Relaxed point defects in Y2AuIn (Fm-3m)

Each is one defect in a periodic cell, named by the atoms that it adds and removes. Nearby atoms may have rearranged, and its site needn't be the most stable one. Unless it was free, the lattice is the bulk crystal's, which may come from another functional.

One In vacancy (Au12In11Y24), relaxed in r2SCAN:
47
Lattice="7.3675 0 7.3675 0 -7.3675 -7.3675 0 0 -22.1025" pbc="T T T"
Y 1.884 -5.484 -23.986
Y 1.854 -5.514 -20.267
Y 5.542 -5.531 -20.277
Y 1.836 -1.825 -20.277
In 3.743 -3.625 -18.478
In 0.003 -7.365 -18.416
Au 0 -3.684 -18.419
Y 1.882 -5.486 -16.617
Y 5.532 -5.514 -16.589
Y 1.854 -1.836 -16.589
Y 5.542 -1.825 -16.571
Au 0.096 -7.272 -14.831
In 3.681 -7.365 -14.738
In 0.003 -3.687 -14.738
Au 3.684 -3.684 -14.735
In 7.365 -3.681 -14.732
Au 0 0 -14.735
In 3.687 -0.003 -14.732
Au 7.272 -0.096 -14.639
Y 1.825 -5.542 -12.899
Y 5.514 -5.532 -12.881
Y 1.836 -1.854 -12.881
Y 5.486 -1.882 -12.853
Au 3.684 0 -11.051
In 7.365 -0.003 -11.054
In 3.625 -3.743 -10.992
Y 1.799 -5.568 -9.167
Y 5.531 -5.542 -9.193
Y 5.514 -1.854 -9.203
Y 1.825 -1.836 -9.193
In 0 -3.684 -7.367
Au 3.687 -3.681 -7.177
Y 1.896 -5.472 -5.463
Y 5.472 -5.463 -5.472
Y 1.905 -1.896 -5.472
Y 5.484 -1.884 -5.484
Au 3.681 -7.177 -3.681
Au 0.19 -3.687 -3.681
Au 7.177 -3.681 -3.687
Au 3.687 -0.19 -3.687
In 0 0 -3.684
Y 5.463 -5.472 -1.896
Y 1.896 -1.905 -1.896
Y 5.472 -1.896 -1.905
Au 3.681 -3.687 -0.19
In 3.684 0 0
Y 5.568 -1.799 1.799
